Relaxed structures from a DFT study of these cases:
- 1-hexene adsorbed on amorphous SiO2 with 4.1 OH per nm²
- the reaction O-H* + BuCHCH2 → O-(BuCHCH2·H)* (BuCHCH2 = 1-hexene) on amorphous SiO2 with 4.1 OH per nm²

They can include metastable forms and reference structures, such as a clean host or a free molecule. Learned potentials proposed many of the starting structures, and made any amorphous part.

A slab (C6H24O60Si29), relaxed in r2SCAN+rVV10 with the first 34 atoms held:
119
Lattice="12.0481 0 0 -0.1842 12.0409 0 0 0 32.5" pbc="T T F"
H 6.495 8.504 6
H 1.397 2.37 6.221
H 5.891 4.253 6.189
H 11.44 11.547 6.236
O 0.269 11.59 6.618
O 0.771 2.226 6.933
O 8.161 3.645 7.092
H 10.634 4.226 7.212
Si 6.606 3.958 7.436
Si 6.571 8.685 7.449
Si 0.771 0.764 7.654
O 7.192 10.182 7.744
H 2.94 4.14 7.884
Si 9.444 3.98 8.027
O 5.941 2.668 8.148
O 7.549 7.546 8.092
O 5.076 8.57 8.086
O 2.237 0.405 8.21
O 6.488 5.182 8.481
O 9.145 0.083 8.704
O 11.695 0.874 8.784
O 9.067 5.368 8.81
O 3.884 10.753 8.875
O 9.703 2.679 8.951
Si 7.654 6.183 8.968
Si 7.948 10.878 9
Si 3.326 0.06 9.346
Si 10.2 1.178 9.301
Si 4.285 9.267 9.312
O 8.806 9.659 9.647
O 2.968 8.441 9.835
O 6.863 11.426 10.101
O 5.329 9.28 10.562
O 2.308 11.819 10.685
Si 3.017 4.297 9.329
O 3.036 5.893 9.46
O 4.472 1.16 9.656
Si 5.363 2.511 9.664
O 4.379 3.739 9.992
O 1.797 3.612 10.152
O 7.313 6.458 10.521
Si 2.858 7.021 10.569
O 6.534 2.612 10.787
O 10.351 1.098 10.901
Si 9.177 9.477 11.223
O 1.405 6.785 11.257
O 10.653 10.024 11.503
O 11.724 3.287 11.554
O 4.127 7.038 11.593
Si 1.291 3.318 11.665
O 9.001 7.966 11.749
Si 7.088 11.504 11.707
O 9.036 3.173 11.751
Si 10.448 2.366 11.919
Si 4.976 8.401 11.922
Si 7.602 2.441 11.996
Si 7.669 7.064 11.969
Si 1.997 0.288 12.133
O 7.96 0.866 12.056
O 8.139 10.35 12.109
O 1.952 1.925 12.205
O 0.313 11.814 12.353
O 6.406 7.941 12.527
O 1.696 4.582 12.643
Si 1.167 6.13 12.723
O 5.835 11.357 12.716
Si 11.398 10.617 12.807
O 4.006 9.258 12.883
O 7.981 5.917 13.045
O 11.708 6.146 13.331
O 2.741 11.61 13.252
O 10.742 1.815 13.397
O 0.21 9.359 13.35
O 7.068 2.809 13.478
O 1.932 7.197 13.7
O 10.339 11.258 13.874
Si 3.371 10.29 13.965
Si 1.139 8.487 14.349
H 7.915 10.296 14.322
Si 5.936 11.347 14.374
Si 10.265 0.723 14.487
H 3.378 2.068 14.49
O 9.333 4.168 14.509
H 3.988 4.61 14.533
Si 8.589 5.61 14.51
H 4.515 7.05 14.58
O 8.733 1.07 14.841
O 6.207 0.807 14.924
Si 7.353 1.948 14.857
Si 11.285 6.505 14.883
O 9.695 6.756 14.902
O 2.274 9.501 14.875
O 7.127 10.371 14.869
O 4.548 10.759 14.945
H 10.119 4.106 15.068
H 1.839 3.878 15.326
O 0.099 7.795 15.397
C 3.049 2.122 15.529
H 2.186 1.464 15.645
C 3.862 4.521 15.619
O 7.423 5.522 15.629
H 6.693 6.166 15.704
C 4.565 6.939 15.662
O 11.189 0.822 15.815
C 2.716 3.558 15.906
O 11.551 5.223 15.859
H 6.03 8.451 15.878
H 4.796 4.099 16.003
H 2.615 6.227 16.019
H 3.863 1.735 16.145
H 7.265 3.82 16.08
H 0.403 4.949 16.059
O 7.215 2.852 16.17
C 3.647 5.91 16.228
C 5.408 7.703 16.357
H 10.819 1.266 16.579
H 2.444 3.612 16.968
H 3.748 5.867 17.317
H 5.473 7.622 17.438

A slab (C6H24O60Si29), relaxed in r2SCAN+rVV10 with the first 34 atoms held:
119
Lattice="12.0481 0 0 -0.1842 12.0409 0 0 0 32.5" pbc="T T F"
H 6.495 8.504 6
H 1.397 2.37 6.221
H 5.891 4.253 6.189
H 11.44 11.547 6.236
O 0.269 11.59 6.618
O 0.771 2.226 6.933
O 8.161 3.645 7.092
H 10.634 4.226 7.212
Si 6.606 3.958 7.436
Si 6.571 8.685 7.449
Si 0.771 0.764 7.654
O 7.192 10.182 7.744
H 2.94 4.14 7.884
Si 9.444 3.98 8.027
O 5.941 2.668 8.148
O 7.549 7.546 8.092
O 5.076 8.57 8.086
O 2.237 0.405 8.21
O 6.488 5.182 8.481
O 9.145 0.083 8.704
O 11.695 0.874 8.784
O 9.067 5.368 8.81
O 3.884 10.753 8.875
O 9.703 2.679 8.951
Si 7.654 6.183 8.968
Si 7.948 10.878 9
Si 3.326 0.06 9.346
Si 10.2 1.178 9.301
Si 4.285 9.267 9.312
O 8.806 9.659 9.647
O 2.968 8.441 9.835
O 6.863 11.426 10.101
O 5.329 9.28 10.562
O 2.308 11.819 10.685
Si 3.019 4.294 9.331
O 3.015 5.89 9.461
O 4.472 1.164 9.661
Si 5.37 2.513 9.672
O 4.387 3.745 9.992
O 1.808 3.595 10.156
O 7.318 6.414 10.537
Si 2.852 7.02 10.572
O 6.535 2.616 10.813
O 10.357 1.091 10.902
Si 9.203 9.461 11.209
O 1.41 6.783 11.281
O 10.699 9.966 11.47
O 11.726 3.276 11.556
O 4.135 7.032 11.576
Si 1.293 3.313 11.667
O 9.001 7.95 11.709
Si 7.116 11.485 11.704
O 9.052 3.17 11.789
Si 10.459 2.349 11.928
Si 4.962 8.403 11.911
O 7.976 0.854 12.04
Si 7.616 2.427 12.013
Si 7.652 7.079 11.967
Si 2.009 0.279 12.141
O 8.186 10.352 12.095
O 1.939 1.914 12.217
O 0.337 11.771 12.372
O 6.407 7.998 12.49
O 1.687 4.571 12.649
O 5.876 11.322 12.729
Si 1.184 6.126 12.752
O 3.972 9.265 12.847
Si 11.426 10.554 12.787
O 7.933 6.055 13.179
O 0.242 9.307 13.348
O 2.775 11.638 13.271
O 10.751 1.806 13.416
O 11.724 6.151 13.362
O 7.141 2.75 13.525
H 4.294 5.117 13.543
O 1.977 7.18 13.716
O 10.321 11.187 13.81
Si 3.384 10.29 13.954
H 3.128 2.965 14.252
Si 1.189 8.466 14.364
Si 5.975 11.276 14.38
Si 10.33 0.642 14.466
H 8.039 10.404 14.493
H 5.633 4.772 14.628
C 4.645 5.237 14.571
Si 8.248 6.485 14.73
O 9.714 7.206 14.73
O 8.794 0.971 14.838
H 4.762 6.303 14.768
Si 11.207 6.638 14.846
Si 7.418 1.855 14.882
O 2.295 9.514 14.88
O 7.156 10.257 14.853
O 4.588 10.688 14.936
O 6.27 0.721 14.964
H 7.075 8.384 15.15
H 4.5 2.605 15.279
H 0.75 3.054 15.318
C 3.521 3.091 15.265
O 7.142 7.443 15.377
O 0.171 7.781 15.429
H 2.715 5.077 15.517
C 3.692 4.575 15.555
O 8.366 5.136 15.637
O 11.306 0.587 15.741
O 11.125 5.375 15.871
H 2.564 1.303 15.957
H 9.265 4.987 15.972
H 7.555 3.719 16.057
O 7.311 2.779 16.179
H 11.562 1.364 16.251
C 2.613 2.36 16.253
C 1.215 2.88 16.292
H 11.926 4.998 16.257
H 4.06 4.708 16.578
H 3.042 2.382 17.26
C 0.502 3.078 17.404
H 11.511 3.388 17.388
H 0.937 2.904 18.382

A slab (C6H24O60Si29), relaxed in r2SCAN+rVV10 with the first 34 atoms held:
119
Lattice="12.0481 0 0 -0.1842 12.0409 0 0 0 32.5" pbc="T T F"
H 6.495 8.504 6
H 1.397 2.37 6.221
H 5.891 4.253 6.189
H 11.44 11.547 6.236
O 0.269 11.59 6.618
O 0.771 2.226 6.933
O 8.161 3.645 7.092
H 10.634 4.226 7.212
Si 6.606 3.958 7.436
Si 6.571 8.685 7.449
Si 0.771 0.764 7.654
O 7.192 10.182 7.744
H 2.94 4.14 7.884
Si 9.444 3.98 8.027
O 5.941 2.668 8.148
O 7.549 7.546 8.092
O 5.076 8.57 8.086
O 2.237 0.405 8.21
O 6.488 5.182 8.481
O 9.145 0.083 8.704
O 11.695 0.874 8.784
O 9.067 5.368 8.81
O 3.884 10.753 8.875
O 9.703 2.679 8.951
Si 7.654 6.183 8.968
Si 7.948 10.878 9
Si 3.326 0.06 9.346
Si 10.2 1.178 9.301
Si 4.285 9.267 9.312
O 8.806 9.659 9.647
O 2.968 8.441 9.835
O 6.863 11.426 10.101
O 5.329 9.28 10.562
O 2.308 11.819 10.685
Si 3.017 4.293 9.327
O 3.012 5.888 9.459
O 4.47 1.164 9.661
Si 5.367 2.514 9.67
O 4.384 3.746 9.99
O 1.805 3.58 10.138
O 7.323 6.419 10.537
Si 2.846 7.02 10.567
O 6.528 2.623 10.81
O 10.347 1.091 10.902
Si 9.196 9.474 11.216
O 1.391 6.79 11.253
O 11.722 3.271 11.534
O 10.68 10.003 11.502
Si 1.288 3.309 11.649
O 4.126 7.026 11.577
O 9 7.96 11.716
Si 7.106 11.488 11.706
O 9.039 3.177 11.783
Si 10.448 2.358 11.916
Si 4.958 8.398 11.909
O 7.96 0.861 12.039
Si 7.604 2.433 12.014
Si 7.657 7.08 11.968
Si 2.013 0.284 12.14
O 8.178 10.36 12.103
O 1.946 1.922 12.219
O 0.339 11.787 12.381
O 6.402 7.987 12.492
O 1.674 4.581 12.614
Si 1.162 6.133 12.723
O 5.865 11.316 12.729
O 3.963 9.261 12.84
Si 11.419 10.583 12.817
O 7.948 6.045 13.169
O 11.708 6.147 13.344
O 2.77 11.635 13.272
O 10.736 1.83 13.407
O 0.216 9.322 13.372
O 7.119 2.76 13.522
O 1.958 7.187 13.682
O 10.368 11.241 13.883
Si 3.374 10.279 13.952
H 3.676 4.516 14.072
Si 1.173 8.458 14.36
Si 5.957 11.271 14.382
Si 10.299 0.712 14.492
H 8.032 10.441 14.576
Si 8.255 6.436 14.731
O 8.743 0.959 14.815
H 1.441 3.165 14.828
Si 11.216 6.596 14.85
O 9.718 7.162 14.766
O 6.222 0.726 14.946
Si 7.373 1.856 14.879
O 2.282 9.504 14.875
O 7.133 10.257 14.871
O 4.575 10.669 14.936
H 3.764 2.24 15.024
H 5.154 4.205 14.959
C 4.077 4.364 15.078
H 7.037 8.302 15.155
H 4.212 6.482 15.355
O 7.121 7.363 15.379
O 0.171 7.751 15.425
O 8.376 5.074 15.616
C 3.474 3.078 15.67
C 1.984 3.1 15.773
O 11.165 5.31 15.846
O 11.116 0.905 15.868
H 0.019 1.044 15.871
H 9.277 4.902 15.935
C 3.85 5.617 15.92
H 7.538 3.694 16.081
H -0.07 4.868 16.125
H 2.773 5.777 16.063
O 7.256 2.763 16.185
H 3.909 2.875 16.652
H 0.206 3.015 16.933
C 1.291 3.044 16.912
H 5.621 5.42 17.149
C 4.547 5.579 17.273
H 4.412 6.519 17.81
H 1.794 2.987 17.871
H 4.162 4.779 17.909

A slab (C6H24O60Si29), relaxed in r2SCAN+rVV10 with the first 34 atoms held:
119
Lattice="12.0481 0 0 -0.1842 12.0409 0 0 0 32.5" pbc="T T F"
H 6.495 8.504 6
H 1.397 2.37 6.221
H 5.891 4.253 6.189
H 11.44 11.547 6.236
O 0.269 11.59 6.618
O 0.771 2.226 6.933
O 8.161 3.645 7.092
H 10.634 4.226 7.212
Si 6.606 3.958 7.436
Si 6.571 8.685 7.449
Si 0.771 0.764 7.654
O 7.192 10.182 7.744
H 2.94 4.14 7.884
Si 9.444 3.98 8.027
O 5.941 2.668 8.148
O 7.549 7.546 8.092
O 5.076 8.57 8.086
O 2.237 0.405 8.21
O 6.488 5.182 8.481
O 9.145 0.083 8.704
O 11.695 0.874 8.784
O 9.067 5.368 8.81
O 3.884 10.753 8.875
O 9.703 2.679 8.951
Si 7.654 6.183 8.968
Si 7.948 10.878 9
Si 3.326 0.06 9.346
Si 10.2 1.178 9.301
Si 4.285 9.267 9.312
O 8.806 9.659 9.647
O 2.968 8.441 9.835
O 6.863 11.426 10.101
O 5.329 9.28 10.562
O 2.308 11.819 10.685
Si 3.01 4.29 9.327
O 3.006 5.886 9.462
O 4.473 1.163 9.66
Si 5.365 2.515 9.669
O 4.378 3.743 9.991
O 1.795 3.576 10.133
O 7.327 6.421 10.537
Si 2.851 7.02 10.569
O 6.532 2.628 10.804
O 10.354 1.098 10.904
Si 9.199 9.474 11.214
O 1.404 6.798 11.271
O 10.684 10.004 11.491
O 11.728 3.277 11.564
O 4.137 7.025 11.572
Si 1.297 3.307 11.653
O 9.004 7.963 11.719
Si 7.105 11.489 11.705
O 9.043 3.176 11.794
Si 10.453 2.358 11.926
Si 4.963 8.397 11.91
O 7.963 0.862 12.03
Si 7.604 2.433 12.009
Si 7.662 7.08 11.969
Si 2.017 0.281 12.144
O 8.178 10.36 12.104
O 1.948 1.916 12.21
O 0.346 11.772 12.391
O 6.407 7.988 12.495
O 1.715 4.577 12.605
Si 1.193 6.122 12.735
O 5.866 11.319 12.729
O 3.968 9.253 12.847
Si 11.425 10.566 12.812
O 7.958 6.043 13.166
O 2.789 11.633 13.26
O 10.731 1.815 13.416
O 11.738 6.123 13.352
O 0.208 9.292 13.359
O 7.103 2.753 13.515
O 1.981 7.177 13.702
Si 3.373 10.279 13.95
O 10.353 11.211 13.871
Si 1.176 8.449 14.359
H 7.997 10.37 14.436
Si 5.95 11.268 14.382
Si 10.279 0.682 14.471
H 3.048 3.665 14.503
Si 8.281 6.418 14.729
O 8.719 0.933 14.787
O 9.741 7.146 14.769
Si 7.359 1.847 14.867
H 0.774 2.914 14.879
Si 11.238 6.572 14.854
O 2.266 9.518 14.862
O 7.137 10.257 14.858
O 4.573 10.66 14.941
O 6.204 0.722 14.955
H 7.043 8.272 15.161
O 7.155 7.34 15.397
O 0.178 7.743 15.428
C 2.711 3.471 15.52
H 4.801 5.209 15.518
O 8.41 5.047 15.599
C 1.449 3.088 15.711
O 11.194 0.906 15.786
O 11.187 5.283 15.845
H 4.44 7.737 15.802
H 11.965 4.707 15.908
H 9.319 4.871 15.897
H 7.559 3.683 16.065
O 7.276 2.753 16.177
H 2.574 6.124 16.241
H 4.527 2.89 16.425
C 4.404 5.032 16.525
H 11.005 0.397 16.575
C 3.748 3.647 16.575
H 1.075 2.843 16.701
C 4.099 7.531 16.819
C 3.449 6.158 16.9
H 3.41 8.325 17.11
H 5.267 5.044 17.198
H 4.978 7.587 17.466
H 3.315 3.469 17.565
H 3.07 5.982 17.914

A slab (C6H24O60Si29), relaxed in r2SCAN+rVV10 with the first 34 atoms held:
119
Lattice="12.0481 0 0 -0.1842 12.0409 0 0 0 32.5" pbc="T T F"
H 6.495 8.504 6
H 1.397 2.37 6.221
H 5.891 4.253 6.189
H 11.44 11.547 6.236
O 0.269 11.59 6.618
O 0.771 2.226 6.933
O 8.161 3.645 7.092
H 10.634 4.226 7.212
Si 6.606 3.958 7.436
Si 6.571 8.685 7.449
Si 0.771 0.764 7.654
O 7.192 10.182 7.744
H 2.94 4.14 7.884
Si 9.444 3.98 8.027
O 5.941 2.668 8.148
O 7.549 7.546 8.092
O 5.076 8.57 8.086
O 2.237 0.405 8.21
O 6.488 5.182 8.481
O 9.145 0.083 8.704
O 11.695 0.874 8.784
O 9.067 5.368 8.81
O 3.884 10.753 8.875
O 9.703 2.679 8.951
Si 7.654 6.183 8.968
Si 7.948 10.878 9
Si 3.326 0.06 9.346
Si 10.2 1.178 9.301
Si 4.285 9.267 9.312
O 8.806 9.659 9.647
O 2.968 8.441 9.835
O 6.863 11.426 10.101
O 5.329 9.28 10.562
O 2.308 11.819 10.685
Si 3.011 4.291 9.328
O 3.008 5.887 9.46
O 4.472 1.163 9.661
Si 5.366 2.515 9.669
O 4.378 3.743 9.991
O 1.796 3.582 10.138
O 7.326 6.421 10.537
Si 2.852 7.02 10.569
O 6.532 2.627 10.804
O 10.352 1.094 10.903
Si 9.199 9.475 11.214
O 1.406 6.793 11.274
O 10.684 10.009 11.491
O 11.728 3.272 11.566
O 4.136 7.025 11.574
Si 1.297 3.31 11.657
O 9.006 7.963 11.717
Si 7.106 11.487 11.706
O 9.043 3.173 11.79
Si 10.451 2.353 11.927
Si 4.963 8.398 11.91
O 7.957 0.862 12.036
Si 7.604 2.434 12.011
Si 7.662 7.082 11.968
Si 2.019 0.284 12.142
O 8.182 10.362 12.103
O 1.952 1.919 12.214
O 0.348 11.779 12.395
O 6.408 7.99 12.493
O 1.711 4.576 12.617
Si 1.192 6.123 12.74
O 5.866 11.31 12.731
O 3.964 9.253 12.845
Si 11.425 10.571 12.81
O 7.956 6.045 13.166
O 2.788 11.64 13.264
O 10.727 1.808 13.415
O 11.737 6.127 13.358
O 0.212 9.297 13.353
O 7.104 2.762 13.514
O 1.98 7.182 13.704
Si 3.374 10.281 13.948
O 10.369 11.22 13.881
Si 1.174 8.455 14.358
Si 5.952 11.27 14.384
Si 10.276 0.685 14.492
H 2.978 3.449 14.495
H 8.027 10.432 14.568
Si 8.274 6.428 14.728
O 8.724 0.957 14.806
O 9.735 7.156 14.765
O 6.205 0.728 14.944
Si 7.355 1.859 14.87
H 0.668 2.878 14.923
Si 11.23 6.584 14.856
O 2.262 9.528 14.862
O 7.13 10.26 14.877
O 4.574 10.661 14.939
H 7.049 8.293 15.158
O 7.147 7.356 15.386
O 0.174 7.753 15.427
C 2.647 3.315 15.524
H 4.724 5.056 15.451
O 8.396 5.061 15.604
C 1.365 3.019 15.744
H 4.365 7.592 15.719
H 12.011 0.683 15.927
O 11.07 0.864 15.886
H 11.953 4.731 15.939
H 9.299 4.889 15.92
O 11.175 5.301 15.854
H 7.533 3.697 16.068
O 7.238 2.77 16.173
H 2.513 5.982 16.211
H 4.48 2.749 16.403
C 4.351 4.892 16.47
C 3.701 3.504 16.557
C 4.049 7.393 16.746
H 0.986 2.862 16.751
C 3.401 6.021 16.852
H 5.228 4.914 17.123
H 3.366 8.188 17.05
H 4.943 7.454 17.37
H 3.287 3.344 17.557
H 3.044 5.854 17.875

A slab (C6H24O60Si29), relaxed in r2SCAN+rVV10 with the first 34 atoms held:
119
Lattice="12.0481 0 0 -0.1842 12.0409 0 0 0 32.5" pbc="T T F"
H 6.495 8.504 6
H 1.397 2.37 6.221
H 5.891 4.253 6.189
H 11.44 11.547 6.236
O 0.269 11.59 6.618
O 0.771 2.226 6.933
O 8.161 3.645 7.092
H 10.634 4.226 7.212
Si 6.606 3.958 7.436
Si 6.571 8.685 7.449
Si 0.771 0.764 7.654
O 7.192 10.182 7.744
H 2.94 4.14 7.884
Si 9.444 3.98 8.027
O 5.941 2.668 8.148
O 7.549 7.546 8.092
O 5.076 8.57 8.086
O 2.237 0.405 8.21
O 6.488 5.182 8.481
O 9.145 0.083 8.704
O 11.695 0.874 8.784
O 9.067 5.368 8.81
O 3.884 10.753 8.875
O 9.703 2.679 8.951
Si 7.654 6.183 8.968
Si 7.948 10.878 9
Si 3.326 0.06 9.346
Si 10.2 1.178 9.301
Si 4.285 9.267 9.312
O 8.806 9.659 9.647
O 2.968 8.441 9.835
O 6.863 11.426 10.101
O 5.329 9.28 10.562
O 2.308 11.819 10.685
Si 3.022 4.297 9.329
O 3.055 5.895 9.445
O 4.472 1.159 9.656
Si 5.365 2.509 9.664
O 4.382 3.736 9.994
O 1.804 3.621 10.16
O 7.316 6.455 10.523
Si 2.861 7.016 10.557
O 6.537 2.611 10.786
O 10.351 1.099 10.901
O 1.402 6.766 11.226
Si 9.174 9.478 11.223
O 10.649 10.029 11.502
O 11.73 3.284 11.557
O 4.125 7.035 11.588
O 9.037 3.173 11.75
Si 1.297 3.321 11.672
Si 7.086 11.504 11.708
O 9 7.967 11.752
Si 10.449 2.366 11.92
Si 4.973 8.4 11.921
Si 7.604 2.441 11.997
Si 7.669 7.063 11.971
Si 1.997 0.29 12.132
O 7.959 0.865 12.058
O 8.135 10.348 12.109
O 1.96 1.928 12.215
O 0.309 11.822 12.349
O 6.401 7.937 12.525
O 1.694 4.587 12.65
Si 1.16 6.135 12.701
O 5.832 11.358 12.716
Si 11.393 10.627 12.805
O 4.003 9.26 12.878
O 7.976 5.919 13.054
O 2.737 11.606 13.248
O 11.7 6.154 13.305
O 10.739 1.819 13.4
O 0.2 9.371 13.356
O 7.068 2.813 13.477
O 1.921 7.219 13.659
O 10.333 11.264 13.872
Si 3.369 10.287 13.962
H 4.611 6.367 14.198
Si 1.135 8.492 14.339
H 7.92 10.314 14.344
Si 5.932 11.348 14.374
Si 10.26 0.725 14.488
O 9.339 4.157 14.505
Si 8.596 5.6 14.513
H 3.987 4.011 14.579
O 8.727 1.068 14.837
O 6.199 0.812 14.918
H 3.264 1.543 14.89
Si 7.348 1.948 14.856
Si 11.296 6.494 14.867
O 9.707 6.739 14.907
O 2.27 9.502 14.873
O 7.117 10.369 14.872
O 4.543 10.758 14.945
H 10.145 4.099 15.037
C 4.492 6.543 15.267
H 5.805 8.206 15.274
H 1.774 3.485 15.438
O 0.11 7.78 15.388
O 7.438 5.516 15.64
H 2.538 5.863 15.612
H 6.646 6.086 15.629
C 3.807 4.137 15.653
O 11.182 0.813 15.818
O 11.583 5.195 15.817
C 5.158 7.546 15.841
C 2.962 1.763 15.916
H 0.438 4.934 16.022
C 3.551 5.613 15.959
C 2.644 3.243 16.067
H 7.277 3.815 16.087
H 2.101 1.136 16.156
O 7.215 2.847 16.172
H 4.72 3.807 16.159
H 10.844 1.314 16.562
H 3.794 1.475 16.562
H 5.053 7.758 16.9
H 3.564 5.792 17.038
H 2.364 3.462 17.105

A slab (H12O60Si29), relaxed in r2SCAN+rVV10 with the first 34 atoms held:
101
Lattice="12.0481 0 0 -0.1842 12.0409 0 0 0 32.5" pbc="T T F"
H 6.495 8.504 6
H 1.397 2.37 6.221
H 5.891 4.253 6.189
H 11.44 11.547 6.236
O 0.269 11.59 6.618
O 0.771 2.226 6.933
O 8.161 3.645 7.092
H 10.634 4.226 7.212
Si 6.606 3.958 7.436
Si 6.571 8.685 7.449
Si 0.771 0.764 7.654
O 7.192 10.182 7.744
H 2.94 4.14 7.884
Si 9.444 3.98 8.027
O 5.941 2.668 8.148
O 7.549 7.546 8.092
O 5.076 8.57 8.086
O 2.237 0.405 8.21
O 6.488 5.182 8.481
O 9.145 0.083 8.704
O 11.695 0.874 8.784
O 9.067 5.368 8.81
O 3.884 10.753 8.875
O 9.703 2.679 8.951
Si 7.654 6.183 8.968
Si 7.948 10.878 9
Si 3.326 0.06 9.346
Si 10.2 1.178 9.301
Si 4.285 9.267 9.312
O 8.806 9.659 9.647
O 2.968 8.441 9.835
O 6.863 11.426 10.101
O 5.329 9.28 10.562
O 2.308 11.819 10.685
Si 3.012 4.296 9.33
O 3.023 5.893 9.459
O 4.47 1.162 9.657
Si 5.361 2.513 9.663
O 4.378 3.741 9.99
O 1.797 3.61 10.159
O 7.308 6.462 10.517
Si 2.86 7.021 10.57
O 6.534 2.615 10.785
O 10.346 1.095 10.902
Si 9.183 9.481 11.221
O 1.413 6.794 11.272
O 10.661 10.022 11.503
O 11.723 3.279 11.558
O 4.136 7.032 11.583
Si 1.291 3.316 11.672
O 9.003 7.969 11.745
Si 7.088 11.499 11.708
O 9.034 3.171 11.758
Si 10.445 2.361 11.922
Si 4.975 8.399 11.921
Si 7.597 2.44 11.997
Si 7.668 7.071 11.96
Si 2.003 0.289 12.136
O 7.951 0.865 12.06
O 8.149 10.354 12.106
O 1.956 1.925 12.213
O 0.318 11.814 12.359
O 6.406 7.942 12.528
O 1.685 4.581 12.651
Si 1.17 6.131 12.733
O 5.839 11.334 12.719
Si 11.402 10.618 12.809
O 3.992 9.251 12.874
O 7.987 5.914 13.026
O 11.701 6.162 13.323
O 2.748 11.614 13.258
O 10.73 1.814 13.403
O 0.216 9.359 13.354
O 7.06 2.809 13.477
O 1.931 7.185 13.727
O 10.336 11.258 13.872
Si 3.373 10.286 13.961
Si 1.142 8.487 14.355
H 7.946 10.323 14.359
Si 5.943 11.327 14.378
Si 10.253 0.72 14.491
Si 8.577 5.635 14.501
O 9.283 4.18 14.565
O 8.72 1.069 14.844
O 6.194 0.796 14.912
Si 7.334 1.941 14.853
Si 11.278 6.522 14.873
O 9.687 6.772 14.889
O 2.278 9.499 14.878
O 7.138 10.363 14.88
O 4.558 10.726 14.944
H 10.077 4.118 15.114
O 0.091 7.803 15.401
O 7.37 5.615 15.595
H 6.705 6.307 15.586
O 11.169 0.82 15.823
O 11.539 5.231 15.843
H 7.191 3.81 16.08
H 0.381 5.035 16.14
O 7.188 2.846 16.167
H 10.776 1.217 16.601

A slab (H12O60Si29), relaxed in r2SCAN+rVV10 with the first 34 atoms held:
101
Lattice="12.0481 0 0 -0.1842 12.0409 0 0 0 32.5" pbc="T T F"
H 6.495 8.504 6
H 1.397 2.37 6.221
H 5.891 4.253 6.189
H 11.44 11.547 6.236
O 0.269 11.59 6.618
O 0.771 2.226 6.933
O 8.161 3.645 7.092
H 10.634 4.226 7.212
Si 6.606 3.958 7.436
Si 6.571 8.685 7.449
Si 0.771 0.764 7.654
O 7.192 10.182 7.744
H 2.94 4.14 7.884
Si 9.444 3.98 8.027
O 5.941 2.668 8.148
O 7.549 7.546 8.092
O 5.076 8.57 8.086
O 2.237 0.405 8.21
O 6.488 5.182 8.481
O 9.145 0.083 8.704
O 11.695 0.874 8.784
O 9.067 5.368 8.81
O 3.884 10.753 8.875
O 9.703 2.679 8.951
Si 7.654 6.183 8.968
Si 7.948 10.878 9
Si 3.326 0.06 9.346
Si 10.2 1.178 9.301
Si 4.285 9.267 9.312
O 8.806 9.659 9.647
O 2.968 8.441 9.835
O 6.863 11.426 10.101
O 5.329 9.28 10.562
O 2.308 11.819 10.685
Si 3.012 4.294 9.333
O 3.003 5.89 9.473
O 4.472 1.164 9.661
Si 5.366 2.516 9.669
O 4.385 3.749 9.986
O 1.808 3.584 10.157
O 7.301 6.425 10.531
Si 2.845 7.022 10.583
O 6.533 2.628 10.804
O 10.365 1.099 10.899
Si 9.203 9.469 11.213
O 1.412 6.793 11.307
O 10.694 9.972 11.496
O 11.736 3.28 11.563
O 4.136 7.037 11.583
Si 1.304 3.311 11.676
O 8.993 7.953 11.704
Si 7.126 11.497 11.704
O 9.053 3.187 11.776
Si 10.46 2.362 11.918
Si 4.955 8.411 11.91
O 7.998 0.865 11.992
Si 7.622 2.431 11.996
Si 7.639 7.097 11.951
Si 2.012 0.282 12.142
O 8.185 10.356 12.103
O 1.953 1.912 12.222
O 0.34 11.773 12.359
O 6.405 8.02 12.498
O 1.71 4.569 12.646
Si 1.186 6.112 12.773
Si 11.457 10.545 12.8
O 5.901 11.362 12.761
O 3.982 9.273 12.86
O 7.873 6.059 13.164
O 0.284 9.297 13.329
O 2.767 11.625 13.273
O 10.723 1.807 13.403
O 11.726 6.134 13.372
O 7.136 2.721 13.508
O 1.985 7.155 13.747
O 10.407 11.179 13.882
Si 3.368 10.283 13.966
Si 1.182 8.439 14.379
Si 5.957 11.321 14.407
Si 10.333 0.651 14.462
O 9.686 7.243 14.636
Si 8.311 6.372 14.695
H 8.038 10.552 14.716
O 8.757 0.851 14.758
Si 7.459 1.863 14.879
Si 11.17 6.605 14.854
O 2.298 9.488 14.896
O 7.134 10.25 14.885
O 4.583 10.691 14.943
O 6.28 0.746 15.03
H 7.154 8.638 15.019
O 7.157 7.643 15.241
O 0.131 7.769 15.417
O 11.253 0.749 15.783
O 8.242 5.269 15.77
O 11.08 5.359 15.868
H 7.772 3.803 15.992
O 7.559 2.827 16.129
H 10.158 5.115 16.087
H 6.893 7.504 16.16
H 11.261 1.571 16.279
